Relaxed surfaces of HgNi2Se3 (P-3m1)

Miller indices refer to the conventional cell with roughly a = 7.0 Å, c = 5.4 Å. A slab's termination, or an adsorbate's site, needn't be the most stable one. Unless it was free, the lattice is the bulk crystal's, which may come from another functional.

A (0001) slab (4 Hg, 8 Ni and 12 Se atoms), relaxed in r2SCAN:
24
Lattice="7.0295 0 0 -3.5148 6.0877 0 0 0 23.1664" pbc="T T F"
Hg 0 4.058 7.039
Se 1.784 1.03 7.766
Se 5.245 1.03 7.766
Se 3.515 4.027 7.766
Ni 3.515 0.005 8.937
Ni 1.761 3.042 8.937
Ni 5.268 3.042 8.937
Ni 0 0 8.989
Se 0 2.107 10.132
Se -1.69 5.034 10.132
Se 1.69 5.034 10.132
Hg 3.515 2.029 10.72
Hg 0 4.058 12.446
Se 1.825 1.054 13.035
Se 5.205 1.054 13.035
Se 3.515 3.98 13.035
Ni 0 0 14.178
Ni -1.753 3.046 14.23
Ni 1.753 3.046 14.23
Ni 0 6.083 14.23
Se 0 2.06 15.4
Se -1.73 5.057 15.4
Se 1.73 5.057 15.4
Hg 3.515 2.029 16.127

A (01-11) slab (6 Hg, 12 Ni and 18 Se atoms), relaxed in r2SCAN:
36
Lattice="7.0295 0 0 3.5148 8.1113 0 0 0 26.2092" pbc="T T F"
Se 1.763 0.522 7.736
Se 8.765 8.065 7.683
Se 6.883 3.201 8.244
Hg 4.155 2.722 8.918
Hg 7.048 5.67 8.9
Ni 3.507 0.089 9.201
Ni 10.534 8.11 9.214
Ni 1.579 2.101 9.421
Se 3.507 5.725 9.522
Se 1.775 0.08 10.8
Se 8.757 8.087 10.76
Ni 5.231 5.834 11.082
Ni 8.797 5.787 11.069
Se 1.735 3.487 11.43
Se 5.182 3.562 11.576
Se 7.019 5.888 12.562
Hg 3.504 0.815 13.11
Ni 3.458 3.542 13.105
Ni 6.992 3.542 13.105
Hg 3.504 6.27 13.099
Se 7.019 1.197 13.647
Se 5.182 3.523 14.634
Se 1.735 3.598 14.779
Ni 1.768 1.297 15.14
Ni 5.231 1.251 15.127
Se 8.804 7.005 15.409
Se 5.242 7.109 15.449
Se 3.507 1.36 16.687
Ni 8.608 4.984 16.788
Ni 3.507 6.996 17.008
Ni 7.02 7.086 16.996
Hg 7.048 1.414 17.309
Hg 4.155 4.363 17.291
Se 6.883 3.883 17.966
Se 8.792 6.563 18.473
Se 5.25 7.131 18.527

A (30-31) slab (12 Hg, 24 Ni and 36 Se atoms), relaxed in r2SCAN with the first 26 atoms held:
72
Lattice="7.0295 0 0 -3.5148 17.1948 0 0 0 25.5268" pbc="T T F"
Ni -1.757 11.104 10.866
Ni 1.757 11.104 10.866
Hg 3.515 9.03 11.166
Se 1.811 6.497 11.258
Se 5.218 6.497 11.258
Se 0 9.654 11.335
Ni 0 5.013 11.815
Ni 3.515 5.013 11.815
Se 0 0.373 12.294
Se 1.811 3.53 12.371
Se 5.218 3.53 12.371
Hg 3.515 0.996 12.463
Ni -1.757 16.117 12.763
Ni 1.757 16.117 12.763
Hg 3.515 14.044 13.063
Se -1.811 11.51 13.156
Se 1.811 11.51 13.156
Se 0 14.667 13.233
Ni 0 10.026 13.712
Ni 3.515 10.026 13.712
Se 0 5.386 14.192
Se 1.811 8.543 14.269
Se 5.218 8.543 14.269
Hg 3.515 6.009 14.361
Ni 1.757 3.935 14.661
Ni 5.272 3.935 14.661
Se -1.616 13.309 6.932
Se 1.874 13.824 7.362
Hg -0.581 15.67 7.546
Se -3.087 16.982 7.515
Ni 0.125 12.309 8.03
Ni 3.618 12.372 8.1
Ni 1.853 16.116 8.184
Se 3.546 7.457 8.545
Se -1.619 10.821 8.522
Se 1.827 10.844 8.547
Hg 0.046 8.097 8.586
Ni 1.803 6.078 9.045
Ni 5.294 6.091 9.045
Se 5.049 1.16 9.066
Se 1.691 1.256 9.115
Hg 3.565 3.98 9.085
Se 0.026 4.641 9.36
Ni -0.129 17.036 9.882
Ni 3.434 17.092 9.941
Se 3.51 12.557 10.455
Hg -0.02 13.158 10.55
Se -1.807 15.576 10.533
Se 1.648 15.584 10.503
Hg -0.02 1.881 14.977
Se -1.867 16.65 15.023
Se 1.708 16.658 14.994
Se 3.51 2.482 15.072
Ni -0.081 15.143 15.586
Ni 3.385 15.198 15.645
Se 0.026 10.398 16.167
Hg 3.565 11.06 16.441
Se 1.691 13.784 16.412
Ni -1.736 8.948 16.482
Ni 1.803 8.961 16.482
Se -1.981 13.88 16.461
Hg 0.046 6.942 16.941
Se 1.827 4.196 16.98
Se 5.411 4.218 17.005
Se 3.546 7.582 16.982
Ni -1.661 16.119 17.343
Ni 3.618 2.667 17.427
Ni 0.125 2.731 17.497
Se 0.427 15.252 18.012
Hg 2.934 16.564 17.981
Se 1.874 1.215 18.164
Se 5.414 1.73 18.595

A (10-11) slab (6 Hg, 12 Ni and 18 Se atoms), relaxed in r2SCAN with the first 12 atoms held:
36
Lattice="7.0295 0 0 -3.5148 8.1113 0 0 0 25.105" pbc="T T F"
Hg 3.515 3.854 11.093
Se 0 4.326 11.534
Ni -1.757 5.827 11.798
Ni 1.757 5.827 11.798
Se 3.515 7.328 12.062
Hg 0 7.8 12.503
Se 1.811 1.971 13.608
Se 5.218 1.971 13.608
Ni 0 3.542 13.81
Ni 3.515 3.542 13.81
Se -1.811 5.114 14.012
Se 1.811 5.114 14.012
Hg 3.515 0.589 6.837
Se 0 0.89 7.511
Ni 1.747 2.3 7.972
Ni 5.282 2.3 7.972
Se 3.515 3.733 8.233
Hg 0 4.249 8.415
Se -1.692 6.531 9.543
Se 1.692 6.531 9.543
Ni 0 0.003 9.786
Ni 0 8.074 9.861
Se 1.816 1.506 10.095
Se 5.213 1.506 10.095
Hg 3.515 7.352 15.113
Se 0 7.867 15.441
Ni 1.784 1.237 15.803
Ni 5.246 1.237 15.803
Se 0 2.722 16.069
Hg 3.515 3.353 16.582
Ni 0 6.911 17.578
Ni 3.515 7.028 17.696
Se -1.848 5.474 17.753
Se 1.848 5.474 17.753
Se 1.782 0.377 17.981
Se 5.247 0.377 17.981

A (11-21) slab (8 Hg, 16 Ni and 24 Se atoms), relaxed in r2SCAN with the first 21 atoms held:
48
Lattice="8.8401 0 0 0.4555 8.8284 0 0 0 26.5497" pbc="T T F"
Se 3.969 2.327 10.781
Se 8.574 6.701 10.871
Hg 7.157 3.998 11.014
Ni 6.045 1.543 11.479
Ni 1.853 5.958 11.479
Hg 5.389 7.917 11.943
Se 3.972 5.215 12.086
Se 8.121 0.76 12.177
Se 1.088 3.918 12.296
Ni 3.25 3.087 12.949
Ni 7.898 7.501 12.949
Se 5.413 2.256 13.601
Se 7.219 5.414 13.72
Se 2.529 0.959 13.811
Hg 1.567 7.085 13.954
Ni 4.648 0.216 14.418
Ni 0.455 4.63 14.418
Hg 8.184 2.176 14.883
Se 7.222 8.302 15.026
Se 2.532 3.847 15.116
Se 4.339 7.005 15.235
Hg 4.345 0.872 7.964
Se 5.495 3.571 7.96
Se 1.503 8.419 7.982
Se 0.97 2.905 8.48
Ni 7.519 2.96 8.669
Hg 2.228 5.173 8.847
Ni 3.379 7.461 8.811
Ni 2.181 1.126 9.348
Se 5.362 6.534 9.334
Se 6.92 0.909 9.367
Ni 4.689 4.418 10.003
Ni 0.552 8.821 10.119
Se 2.657 8.124 10.911
Ni 1.886 1.772 15.921
Ni 6.501 6.201 15.863
Se 8.659 5.411 16.519
Se 1.675 8.477 16.583
Hg 4.58 1.085 17.055
Se 5.749 4.305 17.092
Ni 7.878 3.435 17.364
Ni 3.668 7.558 17.361
Se 1.158 2.654 17.993
Hg 2.394 5.319 17.958
Se 5.688 6.56 18.1
Se 7.123 1.51 18.366
Ni 0.349 0.483 18.512
Se 2.574 8.135 19.331

A (20-21) slab (8 Hg, 16 Ni and 24 Se atoms), relaxed in r2SCAN with the first 24 atoms held:
48
Lattice="7.0295 0 0 -3.5148 12.3286 0 0 0 22.724" pbc="T T F"
Se 1.811 1.551 9.717
Se 5.218 1.551 9.717
Se 3.515 7.67 9.798
Ni 0 0 10.039
Ni 3.515 0 10.039
Hg 3.515 4.069 10.016
Ni -1.757 6.164 10.039
Ni 1.757 6.164 10.039
Hg 0 8.259 10.061
Se 0 4.659 10.279
Se -1.703 10.777 10.36
Se 1.703 10.777 10.36
Se 0 0.002 12.445
Se 1.811 6.213 12.364
Se 5.218 6.213 12.364
Hg 3.515 0.592 12.708
Ni 0 4.661 12.685
Ni 3.515 4.661 12.685
Hg 3.515 8.731 12.663
Ni -1.757 10.826 12.685
Ni 1.757 10.826 12.685
Se 0 9.32 12.926
Se 1.811 3.11 13.007
Se 5.218 3.11 13.007
Se -1.662 9.133 6.89
Se 1.662 9.133 6.89
Se 3.515 2.757 7.099
Hg 0 3.438 7.32
Hg 0 11.507 7.335
Ni 1.79 1.355 7.473
Ni 5.24 1.355 7.473
Ni 0 7.686 7.466
Ni 3.515 7.794 7.483
Se 3.515 12.242 7.585
Se -1.737 6.176 7.682
Se 1.737 6.176 7.682
Se -1.778 10.814 15.042
Se 1.778 10.814 15.042
Se 0 4.748 15.139
Ni 0 9.196 15.241
Ni 1.79 3.306 15.251
Ni 5.24 3.306 15.251
Ni 3.515 9.304 15.258
Hg 0 1.224 15.404
Hg 3.515 5.482 15.389
Se 3.515 1.905 15.625
Se -1.853 7.857 15.834
Se 1.853 7.857 15.834

A (11-22) slab (10 Hg, 20 Ni and 30 Se atoms), relaxed in r2SCAN with the first 22 atoms held:
60
Lattice="8.8401 0 0 0 12.1755 0 0 0 24.7962" pbc="T T F"
Se 5.323 8.179 10.386
Hg 1.111 4.058 10.659
Se 8.121 1.046 11.246
Se 8.207 7.134 11.181
Ni 6.045 0 11.332
Ni 6.045 6.088 11.332
Se 3.969 11.13 11.419
Se 3.883 5.042 11.484
Hg 2.139 8.117 12.006
Se 6.767 3.996 12.279
Ni 4.648 3.044 12.398
Ni 4.648 9.132 12.398
Se 2.529 2.092 12.517
Hg 7.157 10.146 12.79
Se 5.413 1.046 13.312
Se 5.327 7.134 13.377
Ni 3.25 0 13.464
Ni 3.25 6.088 13.464
Se 1.174 5.042 13.55
Se 1.088 11.13 13.616
Hg 8.184 2.029 14.137
Se 3.972 10.084 14.41
Se 0.695 4.986 7.277
Se 2.99 4.645 7.469
Se 1.119 11.209 7.466
Hg 8.016 8.308 7.725
Ni 1.515 3.041 8.219
Hg 4.14 9.773 8.157
Se 8.318 1.991 8.323
Se 3.072 1.343 8.445
Ni 1.524 9.22 8.504
Ni 0.058 6.115 9.225
Se 6.791 5.07 9.273
Se 6.653 11.141 9.338
Ni 2.459 11.489 9.339
Ni 0.002 12.106 9.332
Se 2.116 7.204 9.383
Hg 5.068 2.151 9.854
Ni 7.474 3.046 10.263
Ni 7.419 9.171 10.346
Se 0.722 10.18 10.442
Ni 1.896 9.087 14.437
Ni 1.791 3.02 14.514
Se 8.65 8.11 14.521
Hg 4.277 4.128 14.882
Se 7.16 10.899 15.381
Se 2.415 0.998 15.496
Se 2.634 7.121 15.479
Ni 0.329 12.128 15.533
Ni 6.424 0.885 15.627
Ni 0.493 6.09 15.555
Se 7.112 5.411 16.116
Se 1.113 3.981 16.532
Ni 7.776 8.933 16.478
Ni 7.743 3.282 16.629
Se 5.503 2.669 16.688
Hg 5.193 8.513 16.855
Se 8.037 1.064 17.282
Hg 1.269 10.053 17.253
Se 8.313 6.993 17.521

A (10-12) slab (10 Hg, 20 Ni and 30 Se atoms), relaxed in r2SCAN with the first 24 atoms held:
60
Lattice="7.0295 0 0 0 13.3032 0 0 0 27.1151" pbc="T T F"
Se 1.703 6.295 11.35
Se 5.326 6.295 11.35
Se 0 11.868 11.497
Hg 3.515 3.279 11.976
Ni 0 7.732 12.018
Ni 3.515 7.732 12.018
Hg 3.515 12.185 12.061
Se 0 3.595 12.539
Se 1.703 9.168 12.686
Se 5.326 9.168 12.686
Ni 1.757 4.946 13.245
Ni 5.272 4.946 13.245
Se 1.811 0.723 13.803
Se 5.218 0.723 13.803
Se 3.515 6.297 13.95
Hg 0 11.01 14.429
Ni 0 2.16 14.471
Ni 3.515 2.16 14.471
Hg 0 6.613 14.514
Se 3.515 11.326 14.992
Se 1.811 3.597 15.139
Se 5.218 3.597 15.139
Ni 1.757 12.677 15.698
Ni 5.272 12.677 15.698
Hg 3.515 1.454 6.968
Se 0 1.551 7.653
Ni 1.743 2.747 8.53
Ni 5.287 2.747 8.53
Se 1.794 11.875 8.871
Se 5.236 11.875 8.871
Se 3.515 4.029 9.224
Hg 0 8.798 9.428
Ni 0 0.001 9.58
Hg 0 4.441 9.611
Ni 3.515 13.245 9.611
Se 3.515 9.159 10.113
Se 1.814 1.341 10.309
Se 5.215 1.341 10.309
Ni 1.767 10.534 10.794
Ni 5.262 10.534 10.794
Se 1.701 8.454 16.248
Se 5.329 8.454 16.248
Se 0 0.736 16.383
Hg 3.515 5.353 16.845
Ni 0 9.911 16.917
Ni 3.515 9.861 16.906
Hg 3.515 1.137 17.036
Se 0 5.72 17.266
Se 1.737 11.319 17.594
Se 5.292 11.319 17.594
Ni 1.758 7.004 18.07
Ni 5.272 7.004 18.07
Se 1.839 2.707 18.806
Se 5.19 2.707 18.806
Se 3.515 8.356 18.794
Ni 0 4.146 19.016
Ni 3.515 4.198 19.208
Hg 0 8.677 19.372
Se 1.737 5.516 19.884
Se 5.292 5.516 19.884

A (11-21) slab (16 Hg, 32 Ni and 48 Se atoms), relaxed in r2SCAN:
96
Lattice="12.1755 0 0 0 12.8198 0 0 0 25.897" pbc="T T F"
Hg 4.616 10.619 7.647
Se 9.619 11.511 7.608
Se 3.467 5.24 7.828
Se 4.99 8.04 7.813
Se 11.266 8.11 7.844
Se 11.123 1.409 7.974
Se 4.859 1.571 7.97
Hg 9.968 4.738 7.978
Ni 2.864 7.326 8.488
Ni 8.997 0.717 8.598
Se 0.733 6.5 8.69
Ni 9.328 7.242 8.749
Hg 1.93 3.436 8.868
Hg 8.178 9.685 8.943
Ni 2.937 1.095 9.012
Ni 11.209 12.191 9.09
Ni 4.976 12.49 9.212
Se 8.105 2.728 9.263
Se 7.301 6.415 9.259
Se 2.065 9.304 9.352
Se 7.207 12.543 9.54
Se 1.21 12.589 9.496
Ni 6.114 8.312 9.912
Ni 0.093 1.832 9.998
Ni 12.165 8.344 10.045
Ni 6.053 1.806 10.102
Se 5.028 10.276 10.73
Se 11.171 3.777 10.754
Se 11.12 10.348 10.762
Se 5.073 3.893 10.89
Hg 4.03 6.744 10.88
Se 10.168 7.332 10.863
Se 4.005 0.842 11.043
Hg 10.075 0.494 11.174
Ni 9.098 2.921 11.407
Ni 3.056 9.245 11.464
Ni 3.073 2.919 11.567
Ni 9.176 9.31 11.554
Hg 8.047 5.371 11.851
Hg 1.998 11.685 11.946
Se 7.126 8.309 12.029
Se 1.047 1.939 12.105
Se 7.143 1.946 12.206
Se 1.051 8.307 12.163
Se 2.103 4.902 12.282
Se 8.224 11.25 12.367
Ni 6.092 10.267 12.931
Ni 12.164 10.265 12.902
Ni 6.1 3.854 12.995
Ni 12.171 3.852 12.966
Se 10.039 2.868 13.53
Se 3.985 9.217 13.615
Se 5.037 5.812 13.734
Se 11.121 12.173 13.691
Se 5.041 12.18 13.792
Se 11.138 5.81 13.868
Hg 4.09 2.434 13.951
Hg 10.216 8.747 14.046
Ni 9.088 4.809 14.343
Ni 3.014 11.2 14.33
Ni 3.032 4.874 14.433
Ni 9.165 11.198 14.49
Hg 8.188 0.805 14.723
Se 2.083 0.457 14.854
Se 8.095 6.787 15.034
Hg 2.057 7.375 15.017
Se 1.014 10.225 15.007
Se 7.143 3.771 15.135
Se 7.092 10.342 15.143
Se 1.06 3.843 15.167
Ni 0.035 12.313 15.795
Ni 6.098 5.774 15.852
Ni 5.994 12.287 15.899
Ni 12.149 5.807 15.985
Se 4.877 1.53 16.401
Se 11.056 1.576 16.357
Se 4.023 4.815 16.545
Se 10.962 7.704 16.638
Se 10.159 11.391 16.634
Ni 1.112 1.629 16.685
Ni 7.054 1.928 16.807
Ni 3.151 0.204 16.885
Hg 10.085 4.433 16.954
Hg 4.157 10.683 17.029
Ni 8.935 6.877 17.148
Se 5.355 7.619 17.207
Ni 9.266 0.582 17.299
Ni 3.224 6.793 17.409
Hg 8.295 9.381 17.919
Se 1.228 12.548 17.927
Se 7.141 12.71 17.923
Se 6.997 6.009 18.053
Se 1.098 6.079 18.084
Se 2.621 8.879 18.069
Se 8.645 2.608 18.289
Hg 1.472 3.5 18.25

A (21-31) slab (10 Hg, 20 Ni and 30 Se atoms), relaxed in r2SCAN with the first 23 atoms held:
60
Lattice="8.8401 0 0 -3.7058 12.2725 0 0 0 24.6469" pbc="T T F"
Ni -0.455 5.552 10.348
Ni -2.308 11.688 10.348
Se 0.177 7.789 10.422
Hg 1.683 2.11 10.718
Se -0.189 11.319 11.234
Se 1.621 5.108 11.299
Ni 4.192 1.266 11.405
Ni 2.339 7.402 11.405
Se 3.058 9.697 11.511
Se 4.868 3.485 11.576
Hg 6.701 0.422 12.092
Se 4.502 7.015 12.388
Ni 6.987 3.116 12.462
Ni 5.134 9.253 12.462
Se -3.073 11.49 12.536
Hg -1.567 5.811 12.833
Se 0.266 2.748 13.348
Se -1.63 8.809 13.413
Ni 0.942 4.967 13.519
Ni -0.911 11.103 13.519
Se 3.514 1.125 13.626
Se 1.618 7.186 13.691
Hg 3.451 4.123 14.206
Se -0.052 8.011 6.46
Hg -2.304 8.981 6.915
Se 4.345 10.162 7.029
Se 0.792 2.139 7.289
Ni 0.091 0.018 7.426
Se 3.63 3.869 7.874
Hg 1.388 5.221 8.111
Ni -0.679 6.718 8.217
Se -1.417 11.802 8.211
Ni 2.822 1.771 8.29
Ni 1.292 8.074 8.357
Hg 1.264 10.669 8.599
Se 4.91 1.424 9.17
Se 6.338 5.881 9.218
Se 3.323 7.667 9.233
Ni 5.541 3.71 9.299
Ni 3.726 9.919 9.313
Se 4.395 12.107 9.56
Se 7.684 3.335 10.242
Se 1.335 10.726 14.227
Ni 5.609 0.707 14.499
Ni 3.749 6.857 14.599
Se 6.227 2.937 14.701
Hg 4.152 9.414 15.107
Se 7.665 0.315 15.51
Se 5.914 6.513 15.496
Ni -2.121 8.62 15.589
Ni -0.47 2.586 15.676
Se 0.119 4.845 15.708
Se -1.547 10.809 15.897
Hg 0.458 8.147 16.382
Ni 0.728 10.86 16.405
Ni 2.197 4.654 16.518
Se 2.879 6.774 16.777
Hg 3.659 1.019 16.851
Se 1.491 2.596 17.086
Se 2.902 10.988 17.138

A (11-20) slab (6 Hg, 12 Ni and 18 Se atoms), relaxed in r2SCAN:
36
Lattice="5.3604 0 0 0 12.1755 0 0 0 24.7924" pbc="T T F"
Se 4.242 5.373 7.054
Se 0.653 1.718 7.44
Hg 1.901 4.964 7.959
Ni 5.131 3.681 8.438
Se 1.229 9.906 8.74
Hg 3.534 8.255 8.883
Ni 5.153 6.173 8.983
Ni 0.223 12.101 8.984
Se 4.112 1.738 9.089
Se 4.227 4.734 10.588
Se 1.252 6.945 10.568
Ni 0.155 8.954 10.599
Se 4.338 10.938 10.655
Se 1.4 0.844 10.799
Ni 0.027 2.723 10.807
Hg 3.602 1.683 12.396
Se 1.289 3.815 12.396
Ni 0.075 5.855 12.396
Se 4.328 8.039 12.396
Hg 1.983 9.856 12.396
Ni 0.197 11.901 12.396
Se 1.4 0.844 13.993
Ni 0.027 2.723 13.986
Se 4.338 10.938 14.137
Se 4.227 4.734 14.204
Se 1.252 6.945 14.224
Ni 0.155 8.954 14.194
Se 4.112 1.738 15.703
Ni 5.153 6.173 15.809
Ni 0.223 12.101 15.808
Hg 3.534 8.255 15.909
Se 1.229 9.906 16.052
Ni 5.131 3.681 16.354
Hg 1.901 4.964 16.834
Se 0.653 1.718 17.352
Se 4.242 5.373 17.739
